Relaxed point defects in K3VS4 (Pnma)

Each is one defect in a periodic cell, named by the atoms that it adds and removes. Nearby atoms may have rearranged, and its site needn't be the most stable one. Unless it was free, the lattice is the bulk crystal's, which may come from another functional.

One S vacancy (K24S31V8, charge +2), loosely relaxed in r2SCAN+rVV10:
63
Lattice="9.0739 0 9.0778 -9.0739 0 9.0778 9.0739 -10.4558 0" pbc="T T T"
K 8.573 -9.973 1.8
S 6.24 -7.841 2.18
K 4.161 -5.567 2.809
K -1.286 -2.595 3.723
S 4.542 -2.542 3.876
S 1.495 -0.829 4.028
S 1.561 -4.377 4.152
V 6.441 -7.822 4.325
V 2.557 -2.552 4.719
S 7.488 -9.599 4.934
S 7.458 -6.03 4.914
K 10.233 -7.767 5.129
S 4.482 -7.833 5.215
K 4.941 -4.719 6.419
K -4.093 -0.496 6.444
K 5.054 -0.46 6.39
S -1.863 -2.699 6.768
S 7.247 -2.575 6.78
S 2.712 -2.463 6.868
K 9.419 -4.73 7.124
K 0.303 -0.546 7.076
K 0.526 -4.751 7.208
S 9.338 -7.94 8.271
S 0.097 -7.849 8.315
K 5.82 -7.81 8.27
S 3.096 -9.614 8.597
S 3.079 -6.047 8.632
S 11.891 -5.704 8.932
V -2.008 -2.661 8.901
V 7.05 -2.599 8.908
V 2.06 -7.845 9.2
V 11.2 -7.639 9.205
S -3.079 -4.428 9.52
S 6.128 -4.448 9.485
S -2.994 -0.854 9.499
S 5.9 -0.863 9.505
S -0.018 -2.657 9.742
S 9.029 -2.551 9.771
K 3.234 -2.891 9.937
K -5.866 -2.453 9.921
K -0.448 -5.715 10.898
K 8.555 -10.085 11.016
K 8.63 -5.612 11.061
S 11.059 -8.051 11.235
S 1.84 -7.867 11.32
S 6.386 -7.834 11.388
K 4.102 -9.993 11.741
K 4.106 -5.727 11.755
K 13.386 -10.204 11.982
K -1.286 -2.698 12.795
S 4.561 -2.727 12.963
S 1.521 -4.438 13.142
S 1.566 -0.873 13.112
V 6.486 -7.854 13.533
V 2.557 -2.666 13.767
S 7.57 -9.591 14.124
S 7.515 -6.099 14.183
S 4.476 -7.886 14.43
K 10.369 -7.826 14.415
K 4.909 -4.78 15.47
S 2.679 -2.647 15.907
K 0.498 -0.452 16.269
K 6.195 -7.552 17.215

One V vacancy (K24S32V7, charge -5), relaxed in r2SCAN+rVV10:
63
Lattice="9.0739 0 9.0778 -9.0739 0 9.0778 9.0739 -10.4558 0" pbc="T T T"
K 3.371 -2.971 0.844
K 9.208 -9.84 1.429
S 6.41 -7.833 2.339
K 4.187 -5.688 2.762
K -1.254 -2.453 3.645
S 4.616 -2.633 3.859
S 1.562 -4.447 4.075
S 1.518 -0.873 4.083
V 6.472 -7.837 4.474
V 2.602 -2.627 4.688
S 7.482 -9.627 5.069
S 7.475 -6.052 5.087
S 4.44 -7.842 5.295
K 10.29 -7.811 5.33
K 5.079 -0.449 6.376
K 4.981 -4.87 6.739
K -4.083 -0.345 6.742
S 7.255 -2.668 6.798
S -1.805 -2.552 6.784
S 2.76 -2.58 6.798
K 0.412 -4.832 7.105
K 0.514 -0.451 7.127
K 9.583 -4.757 7.151
S -0.075 -7.846 8.014
S 9.15 -7.839 8.362
S 12.175 -9.619 8.599
S 12.175 -6.063 8.6
K 2.987 -7.841 8.748
S 2.848 -4.95 8.916
S -6.24 -0.276 8.905
V -1.858 -2.655 8.953
V 7.208 -2.57 8.968
V 11.13 -7.84 9.199
S -2.75 -4.526 9.574
S 6.318 -0.702 9.601
S 6.096 -4.195 9.727
S 9.21 -2.739 9.726
S 0.141 -2.492 9.719
S -2.969 -1.03 9.719
K 3.365 -2.252 9.925
K 0.138 -5.839 10.505
K 8.594 -9.964 10.87
K 8.584 -5.722 10.884
S 6.192 -7.842 11.145
S 10.956 -7.841 11.332
K 4.024 -10.086 11.701
S 2.03 -7.842 11.673
K 4.017 -5.599 11.713
K 13.271 -9.997 11.844
K -1.253 -2.741 12.734
S 4.616 -2.621 12.929
S 1.487 -4.353 13.198
S 1.582 -0.78 13.159
V 6.445 -7.852 13.28
S 7.478 -9.677 13.803
S 7.496 -6.047 13.823
V 2.609 -2.612 13.773
K 10.156 -7.872 14.293
S 4.551 -7.846 14.287
K 5.101 -4.787 15.452
S 2.799 -2.658 15.879
K 0.406 -0.406 16.18
K 6.025 -7.843 17.37

One V vacancy (K24S32V7, charge -4, atomic moments summing to 0.6 μB), loosely relaxed in r2SCAN+rVV10:
63
Lattice="9.0739 0 9.0778 -9.0739 0 9.0778 9.0739 -10.4558 0" pbc="T T T"
K 3.352 -2.964 0.882
K 9.103 -9.845 1.443
S 6.424 -7.832 2.326
K 4.188 -5.702 2.76
K -1.241 -2.464 3.66
S 4.618 -2.663 3.89
S 1.558 -4.435 4.066
S 1.553 -0.867 4.127
V 6.503 -7.839 4.461
V 2.61 -2.646 4.714
S 7.518 -9.63 5.046
S 7.52 -6.057 5.06
K 10.336 -7.851 5.233
S 4.471 -7.842 5.294
K 5.077 -0.461 6.392
K 5.004 -4.911 6.771
S 7.251 -2.693 6.802
S 2.766 -2.631 6.829
S -1.815 -2.535 6.796
K -4.056 -0.305 6.772
K 0.366 -4.841 7.097
K 9.599 -4.764 7.16
K 0.528 -0.458 7.152
S -0.078 -7.846 8.005
S 9.174 -7.839 8.323
S 12.188 -9.62 8.603
K 3.008 -7.82 8.607
S 12.188 -6.06 8.607
S 2.786 -4.963 8.953
V -1.869 -2.655 8.96
V 7.199 -2.575 8.967
S -6.306 -0.23 8.95
V 11.14 -7.841 9.188
S -2.775 -4.52 9.563
S 6.292 -0.712 9.577
S 6.096 -4.2 9.746
S 9.197 -2.727 9.734
S 0.124 -2.505 9.734
S -2.973 -1.027 9.74
K 3.348 -2.254 9.956
K 0.064 -5.854 10.518
K 8.593 -9.952 10.854
K 8.591 -5.729 10.867
S 6.195 -7.841 11.14
S 10.949 -7.842 11.32
S 2.09 -7.885 11.486
K 4.09 -10.117 11.749
K 4.064 -5.591 11.732
K 13.273 -9.979 11.834
K -1.249 -2.751 12.743
S 4.616 -2.578 12.973
S 1.573 -0.79 13.146
S 1.548 -4.347 13.208
V 6.438 -7.846 13.27
S 7.471 -9.67 13.793
S 7.483 -6.04 13.81
V 2.613 -2.578 13.802
K 10.148 -7.856 14.273
S 4.549 -7.842 14.294
K 5.087 -4.772 15.47
S 2.776 -2.587 15.922
K 0.345 -0.386 16.17
K 6.012 -7.84 17.355

One interstitial K atom (K25S32V8, charge +1), relaxed in r2SCAN+rVV10:
65
Lattice="9.0739 0 9.0778 -9.0739 0 9.0778 9.0739 -10.4558 0" pbc="T T T"
K 8.701 -10.004 1.862
S 6.397 -7.818 2.253
K 4.049 -5.776 2.676
K -1.217 -2.676 3.778
S 4.563 -2.631 3.903
S 1.575 -4.416 4.118
S 1.552 -0.875 4.115
V 6.589 -7.816 4.386
V 2.591 -2.638 4.771
S 7.535 -9.666 4.936
S 7.66 -6.065 4.989
K 10.408 -7.891 5.225
S 4.616 -7.798 5.252
K 5.065 -4.774 6.338
K 5.073 -0.523 6.384
K -4.09 -0.449 6.576
S -1.876 -2.634 6.83
S 7.248 -2.652 6.855
S 2.722 -2.636 6.933
K 0.348 -4.82 7.113
K 0.348 -0.462 7.099
K 9.508 -4.775 7.192
S 12.011 -9.29 7.863
S 2.924 -6.446 7.872
K 5.791 -7.833 8.323
K 14.861 -7.846 8.314
S -0.098 -7.972 8.418
S 8.979 -7.796 8.417
S 2.885 -9.832 8.752
S 11.963 -5.914 8.756
V 7.036 -2.691 8.985
V -1.982 -2.646 8.966
V 1.952 -7.928 9.064
V 11.03 -7.819 9.054
S 6.072 -4.546 9.533
S -2.999 -4.421 9.587
S -3.021 -0.896 9.615
S 5.96 -0.93 9.605
S 9.018 -2.656 9.832
S 0.043 -2.641 9.782
K 2.915 -4.166 9.877
K -5.872 -2.65 9.953
K 2.738 -0.956 10.012
K 8.542 -10.034 11.006
K 8.744 -5.781 10.96
K -0.488 -5.704 10.978
S 11.166 -8.325 11.147
S 2.082 -7.448 11.158
S 6.387 -7.925 11.349
K 4.035 -9.97 11.758
K 13.629 -10.125 12.215
K 4.496 -5.643 12.18
K -1.233 -2.648 12.86
S 4.64 -2.657 12.98
S 1.626 -4.408 13.099
S 1.636 -0.849 13.126
V 6.578 -7.92 13.48
V 2.633 -2.639 13.772
S 7.54 -6.08 14.034
S 7.644 -9.674 14.086
S 4.604 -7.926 14.34
K 10.42 -7.878 14.324
K 4.985 -4.825 15.627
S 2.728 -2.65 15.909
K 0.432 -0.538 16.276

S in place of one K atom (K23S33V8, charge +1), loosely relaxed in r2SCAN+rVV10:
64
Lattice="9.0739 0 9.0778 -9.0739 0 9.0778 9.0739 -10.4558 0" pbc="T T T"
K 8.64 -9.986 1.846
S 6.343 -7.909 2.246
K 4.356 -5.567 2.878
K -1.27 -2.508 3.727
S 4.594 -2.535 3.899
S 1.61 -4.393 4.018
S 1.546 -0.819 4.084
V 6.495 -7.933 4.384
V 2.583 -2.592 4.694
S 7.502 -9.726 4.986
S 7.541 -6.182 5.017
K 10.321 -8.114 5.243
S 4.499 -7.891 5.215
K 5.033 -4.727 6.409
K 4.932 -0.465 6.431
K -4.092 -0.495 6.466
S 7.281 -2.537 6.743
S -1.842 -2.691 6.76
S 2.685 -2.604 6.832
K 9.516 -4.694 7.057
K 0.475 -4.802 7.157
K 0.294 -0.495 7.388
S 8.979 -7.645 8.062
K 5.794 -7.797 8.221
K 14.915 -7.815 8.31
S 12.006 -9.422 8.391
S 0.031 -7.825 8.403
S 3.085 -9.563 8.628
S 3.048 -6.027 8.609
V -1.989 -2.767 8.899
V 7.094 -2.582 8.877
V 10.772 -7.867 9.142
V 2.02 -7.801 9.234
S 11.786 -6.023 9.243
S -3.053 -4.568 9.431
S 6.113 -4.411 9.47
S 6.002 -0.843 9.506
S -2.966 -0.997 9.603
S 0 -2.807 9.715
S 9.069 -2.547 9.756
K -5.812 -2.713 9.939
K 3.219 -2.712 9.887
K 8.713 -5.528 10.854
S 8.469 -9.58 10.991
K -0.496 -5.691 11.031
S 10.122 -8.353 11.29
S 6.834 -8.343 11.293
S 1.881 -7.798 11.371
K 4.073 -10.064 11.644
K 13.109 -10.013 11.686
K 4.078 -5.578 11.702
K -1.173 -2.015 12.631
S 4.57 -2.585 12.914
S 1.475 -4.208 13.057
S 1.656 -0.677 13.385
V 6.647 -7.889 13.555
V 2.6 -2.551 13.809
S 7.587 -6.036 13.93
S 4.572 -7.805 14.046
K 10.454 -7.856 14.499
S 7.575 -9.449 14.577
K 5.001 -4.808 15.445
S 2.793 -2.72 15.945
K 0.595 -0.504 16.407

S in place of one K atom (K23S33V8, charge -1), relaxed in r2SCAN+rVV10:
64
Lattice="9.0739 0 9.0778 -9.0739 0 9.0778 9.0739 -10.4558 0" pbc="T T T"
K 8.672 -10.033 1.88
S 6.405 -7.909 2.261
K 4.208 -5.644 2.689
S 4.557 -2.58 3.853
S 1.435 -1.032 3.957
S 1.636 -4.527 4.175
V 6.64 -7.575 4.358
S 7.154 -5.512 4.592
S 8.856 -8.441 4.701
V 2.574 -2.671 4.698
S 4.598 -7.772 5.23
K 1.387 -7.829 5.436
S 7.255 -9.371 5.621
K 9.721 -5.482 6.519
K 4.899 -4.757 6.523
K -4.301 -0.537 6.511
K 5.082 -0.515 6.471
S 7.377 -2.782 6.834
S 2.706 -2.545 6.842
S -1.762 -2.444 6.77
K 0.665 -0.211 7.024
K 0.439 -4.722 7.237
K 5.807 -7.902 8.316
K 14.892 -7.868 8.288
S -0.031 -7.851 8.403
S 9.121 -7.891 8.536
S 2.963 -9.66 8.714
S 2.987 -6.069 8.66
S 12.139 -6.075 8.694
S 12.175 -9.652 8.77
V -1.935 -2.517 8.905
V 7.177 -2.693 8.958
V 11.126 -7.858 9.329
V 1.947 -7.845 9.283
S -2.941 -4.343 9.448
S 6.149 -0.878 9.504
S 6.09 -4.416 9.646
S -3.026 -0.808 9.601
S 9.138 -2.653 9.84
S 0.042 -2.51 9.755
K -5.812 -2.681 9.861
K 3.288 -2.603 9.925
K -0.446 -5.649 10.844
K 8.714 -5.726 10.914
K 8.704 -9.979 10.989
S 6.373 -7.875 11.369
S 1.802 -7.794 11.402
S 10.985 -7.827 11.467
K 4.01 -9.977 11.836
K 13.26 -9.984 11.817
K 4.106 -5.72 11.792
S 1.532 -4.169 12.762
K 7.818 -2.881 12.806
K -1.286 -2.446 12.808
S 4.622 -2.585 12.982
S 1.662 -0.701 13.291
V 6.547 -7.861 13.504
V 2.588 -2.588 13.72
S 7.602 -9.633 14.119
S 7.594 -6.072 14.091
S 4.577 -7.856 14.361
K 5.079 -4.762 15.522
S 2.584 -2.876 15.847
K 0.462 -0.537 16.329

S in place of one V atom (K24S33V7, charge +1), relaxed in r2SCAN+rVV10:
64
Lattice="9.0739 0 9.0778 -9.0739 0 9.0778 9.0739 -10.4558 0" pbc="T T T"
K 3.26 -2.875 0.881
K 8.771 -9.958 1.76
S 6.451 -7.833 2.259
K 4.144 -5.759 2.703
K -1.252 -2.556 3.698
S 4.58 -2.757 3.921
S 1.532 -4.451 4.078
S 1.607 -0.903 4.08
V 6.576 -7.858 4.395
V 2.579 -2.702 4.732
S 7.641 -9.621 4.978
S 7.594 -6.089 5.041
S 4.579 -7.886 5.275
K 10.393 -7.823 5.367
K 4.925 -4.866 6.442
K -4.019 -0.403 6.431
K 4.971 -0.533 6.465
S 7.159 -2.784 6.786
S -1.827 -2.576 6.789
S 2.7 -2.723 6.881
K 0.336 -4.769 7.137
K 9.611 -4.761 7.221
K 0.51 -0.479 7.196
S -0.051 -7.872 8.224
K 6.104 -7.607 8.189
S 1.679 -8.885 8.277
K 14.869 -7.901 8.282
S 9.139 -7.851 8.357
S 12.13 -9.641 8.643
S 12.145 -6.077 8.673
S 2.825 -5.816 8.889
V 7.103 -2.667 8.93
V -1.997 -2.603 8.922
V 11.102 -7.862 9.249
S -2.899 -4.455 9.522
S -3.151 -0.876 9.525
S 6.137 -0.846 9.523
S 3.015 -7.68 9.568
S 6.057 -4.401 9.622
S 9.115 -2.653 9.718
S -0.012 -2.537 9.768
K 3.247 -2.49 9.967
K 8.554 -9.988 10.913
K -0.231 -5.716 10.895
K 8.633 -5.713 10.964
S 6.253 -7.829 11.298
S 2.183 -7.855 11.377
S 10.901 -7.881 11.372
K 13.222 -9.979 11.757
K 4.294 -10.192 11.978
K 4.277 -5.497 11.978
K -1.271 -2.744 12.793
S 4.596 -2.509 12.996
S 1.519 -0.857 13.089
S 1.627 -4.384 13.247
V 6.45 -7.854 13.435
V 2.599 -2.553 13.817
S 7.457 -9.672 13.971
S 7.478 -6.073 14.04
K 10.27 -7.83 14.331
S 4.501 -7.859 14.351
K 4.972 -4.742 15.549
S 2.74 -2.471 15.963
K 0.213 -0.681 16.031

S in place of one V atom (K24S33V7, charge -1), loosely relaxed in r2SCAN+rVV10:
64
Lattice="9.0739 0 9.0778 -9.0739 0 9.0778 9.0739 -10.4558 0" pbc="T T T"
K 8.683 -9.959 1.765
S 6.309 -7.848 2.231
K 4.064 -5.657 2.643
K -1.279 -2.541 3.712
S 4.557 -2.602 3.847
S 1.53 -4.376 4.104
S 1.526 -0.821 4.07
V 6.481 -7.843 4.361
V 2.568 -2.59 4.695
S 7.53 -9.621 4.949
S 7.523 -6.06 4.949
S 4.501 -7.843 5.227
K 10.323 -7.837 5.286
K 4.973 -4.782 6.441
K -4.101 -0.458 6.44
K 5.009 -0.449 6.436
S -1.795 -2.627 6.777
S 2.734 -2.568 6.824
S 7.274 -2.598 6.78
K 0.497 -4.78 7.219
K 9.498 -4.782 7.194
K 0.429 -0.445 7.193
K 5.606 -7.874 8.337
K 14.89 -7.833 8.267
S -0.065 -7.802 8.353
S 9.028 -7.843 8.372
S 12.06 -9.61 8.601
S 12.055 -6.07 8.603
S 3.056 -9.936 8.749
S 3.046 -5.791 8.776
V -1.943 -2.618 8.921
V 7.124 -2.614 8.923
S 2.014 -7.811 9.21
V 11.018 -7.841 9.219
S 6.114 -4.397 9.522
S -2.939 -0.836 9.534
S -3.012 -4.372 9.556
S 6.066 -0.857 9.567
S 0.046 -2.622 9.771
S 9.111 -2.622 9.774
K 3.268 -2.702 9.892
K -5.802 -2.523 9.884
K -0.417 -5.71 10.864
K 8.634 -10.021 10.975
K 8.624 -5.669 10.974
S 1.839 -7.812 11.281
S 6.364 -7.847 11.334
S 10.876 -7.842 11.362
K 4.086 -10.002 11.731
K 13.134 -10.029 11.726
K 4.111 -5.674 11.759
K -1.273 -2.679 12.792
S 4.556 -2.632 12.923
S 1.527 -4.423 13.165
S 1.523 -0.86 13.183
V 6.503 -7.845 13.469
V 2.565 -2.644 13.775
S 7.54 -9.618 14.079
S 7.537 -6.071 14.079
S 4.51 -7.846 14.318
K 10.33 -7.851 14.451
K 5.011 -4.776 15.515
S 2.725 -2.664 15.902
K 0.499 -0.435 16.308

K in place of one S atom (K25S31V8, charge +1), relaxed in r2SCAN+rVV10:
64
Lattice="9.0739 0 9.0778 -9.0739 0 9.0778 9.0739 -10.4558 0" pbc="T T T"
K 8.485 -9.947 1.789
S 6.291 -7.718 2.239
K 4.052 -5.62 2.712
K -1.262 -2.651 3.758
S 4.541 -2.55 3.866
S 1.502 -0.835 3.982
S 1.569 -4.355 4.223
V 6.483 -7.77 4.368
V 2.568 -2.526 4.732
S 7.419 -9.651 4.84
S 7.566 -6.048 5.024
K 10.333 -7.785 5.265
S 4.53 -7.75 5.276
K 5.131 -0.438 6.293
K 4.942 -4.717 6.392
K -4.083 -0.467 6.49
S -1.914 -2.724 6.806
S 7.265 -2.581 6.776
S 2.722 -2.377 6.897
K 0.162 -0.515 6.891
K 0.489 -4.731 7.233
K 9.489 -4.747 7.206
S 9.233 -8.141 8.236
S -0.003 -7.837 8.333
K 5.922 -7.784 8.261
S 3.026 -9.614 8.575
S 3.032 -6.083 8.619
S 12.091 -5.718 8.713
V -1.934 -2.573 8.947
V 7.011 -2.598 8.897
V 1.974 -7.861 9.201
K 2.573 -0.186 9.245
V 10.964 -7.429 9.315
S 6.162 -4.488 9.449
S 5.748 -0.91 9.48
S -2.973 -0.788 9.507
S -2.908 -4.3 9.725
S 0.111 -2.464 9.688
S 8.969 -2.479 9.787
K -5.841 -2.582 9.858
K 3.268 -3.255 10.017
K 8.573 -9.937 10.99
K -0.388 -5.693 10.955
K 8.685 -5.639 11.053
S 11.181 -8.139 11.323
S 1.795 -7.903 11.332
S 6.393 -7.814 11.351
K 4.1 -9.991 11.687
K 4.122 -5.827 11.813
K 13.528 -10.143 12.149
K -1.25 -2.681 12.751
S 4.629 -2.768 12.945
S 1.633 -0.938 12.931
S 1.58 -4.471 13.135
V 6.537 -7.851 13.489
V 2.61 -2.676 13.711
S 7.639 -9.602 14.042
S 7.535 -6.074 14.144
S 4.543 -7.915 14.357
K 10.393 -7.776 14.362
K 4.908 -4.798 15.492
S 2.685 -2.573 15.844
K 0.486 -0.429 16.208
K 5.874 -7.56 17.351

K in place of one S atom (K25S31V8, charge +3), loosely relaxed in r2SCAN+rVV10:
64
Lattice="9.0739 0 9.0778 -9.0739 0 9.0778 9.0739 -10.4558 0" pbc="T T T"
K 8.502 -9.984 1.898
S 6.068 -7.842 2.588
K 3.907 -5.579 2.613
K -1.335 -2.468 3.691
S 4.513 -2.808 3.928
S 1.731 -0.56 3.943
S 1.356 -4.17 3.957
V 2.5 -2.495 4.628
V 6.14 -7.845 4.718
S 7.262 -9.548 5.264
S 7.266 -6.144 5.263
K 10.311 -7.834 5.596
S 4.006 -7.847 5.798
K 4.902 -0.449 6.473
K 4.867 -4.619 6.568
K -4.215 -0.616 6.561
S -1.835 -2.698 6.74
S 7.236 -2.525 6.743
S 2.571 -2.526 6.764
K 0.478 -4.761 7.048
K 9.406 -4.766 7.268
K 0.337 -0.458 7.265
S 0.663 -7.839 7.934
V 2.809 -7.846 7.875
K 6.138 -7.873 8.272
K 14.79 -7.837 8.329
S 9.065 -7.842 8.415
S 12.048 -9.623 8.556
S 12.044 -6.056 8.562
V -1.957 -2.738 8.873
V 7.118 -2.484 8.877
S 3.344 -9.572 8.963
S 3.359 -6.129 8.968
V 11.065 -7.842 9.195
S -3.038 -4.492 9.507
S 6.15 -4.299 9.488
S -2.924 -0.922 9.483
S 6.038 -0.734 9.519
S 0.019 -2.786 9.724
S 9.095 -2.441 9.725
K -5.852 -2.614 9.859
K 3.223 -2.609 9.859
K 8.631 -10.021 10.896
K 8.632 -5.66 10.888
K -0.573 -5.703 10.963
S 6.195 -7.842 11.294
S 10.945 -7.844 11.317
K 2.819 -7.854 11.531
K 12.979 -10.105 11.696
K 4.717 -5.232 11.991
K -4.335 -0.003 12.002
K -1.328 -2.78 12.775
S 1.716 -4.673 13.023
S 4.504 -2.429 13.003
S 1.349 -1.063 13.033
V 6.357 -7.834 13.431
V 2.49 -2.738 13.705
S 7.365 -9.631 14.024
K 9.912 -7.806 13.98
S 7.35 -6.023 14.01
S 4.367 -7.836 14.272
K 4.894 -4.772 15.547
S 2.563 -2.703 15.84
K 0.478 -0.461 16.121

K in place of one S atom (K25S31V8, charge +2, atomic moments summing to 0.8 μB), relaxed in r2SCAN+rVV10:
64
Lattice="9.0739 0 9.0778 -9.0739 0 9.0778 9.0739 -10.4558 0" pbc="T T T"
K 8.492 -9.95 1.765
S 6.251 -7.735 2.189
K 4.112 -5.54 2.776
K -1.251 -2.629 3.752
S 4.547 -2.505 3.89
S 1.501 -0.817 3.978
S 1.587 -4.338 4.24
V 6.469 -7.76 4.323
V 2.571 -2.495 4.748
S 7.435 -9.619 4.827
S 7.54 -6.018 4.95
S 4.527 -7.753 5.248
K 10.273 -7.8 5.177
K 4.94 -4.706 6.376
K 5.126 -0.411 6.351
K -4.088 -0.467 6.475
S -1.91 -2.715 6.787
S 7.244 -2.567 6.776
S 2.717 -2.345 6.916
K 0.166 -0.525 6.879
K 9.451 -4.71 7.118
K 0.514 -4.721 7.237
S 9.334 -8.132 8.248
S 0.035 -7.87 8.319
K 5.87 -7.829 8.274
S 3.071 -6.149 8.545
S 3.032 -9.68 8.604
S 11.953 -5.601 8.843
V -1.964 -2.585 8.923
V 7.001 -2.636 8.897
V 2.008 -7.898 9.186
V 11.064 -7.453 9.304
S 6.197 -4.557 9.412
S 5.703 -0.99 9.511
S -2.976 -0.786 9.489
K 2.456 -0.388 9.503
S -2.974 -4.319 9.654
S 0.07 -2.524 9.698
S 8.961 -2.495 9.784
K -5.874 -2.44 9.87
K 3.296 -3.386 9.974
K -0.416 -5.703 10.909
K 8.505 -9.974 11.05
K 8.692 -5.599 11.087
S 11.185 -8.102 11.31
S 1.812 -7.887 11.311
S 6.417 -7.79 11.387
K 4.122 -9.97 11.73
K 4.126 -5.844 11.847
K 13.611 -10.197 12.171
K -1.264 -2.703 12.76
S 4.633 -2.813 12.927
S 1.669 -0.923 12.85
S 1.562 -4.461 13.077
V 6.539 -7.825 13.531
V 2.609 -2.682 13.658
S 7.645 -9.563 14.094
S 7.532 -6.05 14.189
S 4.536 -7.886 14.405
K 10.415 -7.749 14.417
K 4.884 -4.764 15.519
S 2.662 -2.57 15.796
K 0.478 -0.444 16.213
K 6.061 -7.451 17.27

V in place of one S atom (K24S31V9, charge +1, atomic moments summing to 3.4 μB), loosely relaxed in r2SCAN+rVV10:
64
Lattice="9.0739 0 9.0778 -9.0739 0 9.0778 9.0739 -10.4558 0" pbc="T T T"
K 3.147 -2.679 0.835
K 8.725 -10.059 1.59
K 4.484 -5.74 2.838
S 1.52 -1.076 3.706
S 4.63 -2.638 3.807
S 1.729 -4.608 3.991
S 7.414 -6.056 4.223
S 7.28 -9.799 4.269
V 2.607 -2.724 4.543
V 6.812 -7.885 5.184
K 10.439 -7.687 5.168
S 4.617 -7.842 5.422
K 4.893 -0.419 6.299
K 4.934 -4.784 6.429
K 0.198 -0.565 6.54
K -4.095 -0.447 6.46
S -1.961 -2.687 6.685
S 2.635 -2.568 6.68
S 7.142 -2.588 6.699
K 0.396 -4.739 7.039
K 9.387 -4.76 7.051
S 7.981 -7.914 7.172
S 11.603 -9.425 7.997
S -0.114 -7.822 8.309
S 2.855 -9.616 8.518
K 5.32 -7.752 8.534
S 2.806 -5.971 8.6
S 12.07 -5.675 8.741
V 9.525 -8.432 8.763
V -2.026 -2.677 8.826
V 6.985 -2.52 8.833
V 1.87 -7.827 9.151
V 11.615 -7.662 9.303
S 5.987 -0.678 9.408
S -2.869 -4.544 9.48
S 5.948 -4.266 9.513
S -3.17 -0.991 9.496
S 8.981 -2.599 9.635
S -0.017 -2.492 9.584
K 3.163 -2.392 9.804
K -0.112 -5.505 10.645
K 8.621 -5.557 10.939
S 10.472 -8.168 11.079
K 8.244 -10.374 11.278
S 1.801 -7.879 11.284
S 6.448 -7.857 11.281
K 4.061 -10.012 11.661
K 4.063 -5.646 11.658
K 13.383 -9.969 12.012
K -1.274 -2.914 12.737
K 7.674 -2.635 12.668
S 4.515 -2.604 12.884
S 1.507 -0.845 13.083
S 1.548 -4.434 13.157
V 6.493 -7.761 13.421
V 2.537 -2.608 13.736
S 7.479 -5.958 13.999
S 7.497 -9.471 14.211
S 4.477 -7.76 14.192
K 10.402 -7.806 14.322
K 4.863 -4.757 15.412
S 2.661 -2.566 15.865
K 0.385 -0.462 16.156
K 5.935 -7.742 17.089

V in place of one S atom (K24S31V9, charge +3, atomic moments summing to 3.4 μB), loosely relaxed in r2SCAN+rVV10:
64
Lattice="9.0739 0 9.0778 -9.0739 0 9.0778 9.0739 -10.4558 0" pbc="T T T"
K 8.563 -9.831 1.868
S 6.227 -7.819 2.277
K 4.216 -5.533 2.927
K -1.293 -2.6 3.854
S 4.606 -2.437 3.861
S 1.559 -0.741 4.028
V 6.436 -7.829 4.404
S 1.709 -4.205 4.429
V 2.69 -2.349 4.781
S 7.438 -9.649 4.964
S 7.463 -6.047 5.016
K 10.245 -7.837 5.18
S 4.46 -7.816 5.273
K 1.397 -7.498 5.532
K 5.583 -0.308 5.867
K 4.924 -4.709 6.493
K -4.204 -0.493 6.503
S -2.01 -2.699 6.836
S 7.311 -2.669 6.802
S 2.957 -2.062 7.044
K 9.521 -4.85 7.225
K 0.111 -0.536 7.228
K 0.383 -4.653 7.335
S 8.974 -7.951 8.231
K 5.717 -7.885 8.248
S -0.048 -7.742 8.395
V 3.704 -0.426 8.44
S 2.945 -9.536 8.611
S 2.984 -5.975 8.597
V 11.006 -8.124 8.798
V 6.973 -2.422 8.878
V -2.183 -2.656 8.962
S 5.898 -0.409 9.128
V 1.94 -7.75 9.223
S 11.915 -6.26 9.233
S -3.149 -0.83 9.531
S -3.232 -4.412 9.593
S 5.912 -4.081 9.614
S -0.197 -2.671 9.808
S 8.876 -2.349 9.85
S 11.346 -10.053 9.913
K -5.936 -2.457 9.955
K 2.767 -3.072 10.362
K 8.754 -5.548 10.876
K 8.448 -10.127 11.013
K -0.57 -5.709 10.97
S 1.802 -7.742 11.349
S 6.502 -7.7 11.261
K 4.109 -9.79 11.647
K 4.168 -5.729 11.811
K 13.459 -10.243 12.153
K -1.174 -2.873 12.84
S 4.569 -2.764 13.082
S 1.542 -1.014 13.146
S 1.568 -4.544 13.227
V 6.699 -7.63 13.398
V 2.557 -2.744 13.873
S 7.969 -9.252 13.98
S 7.602 -5.78 13.959
S 4.723 -7.829 14.316
K 4.863 -4.852 15.571
S 2.631 -2.691 16.015
K 0.503 -0.39 16.215
K 5.931 -7.565 17.37
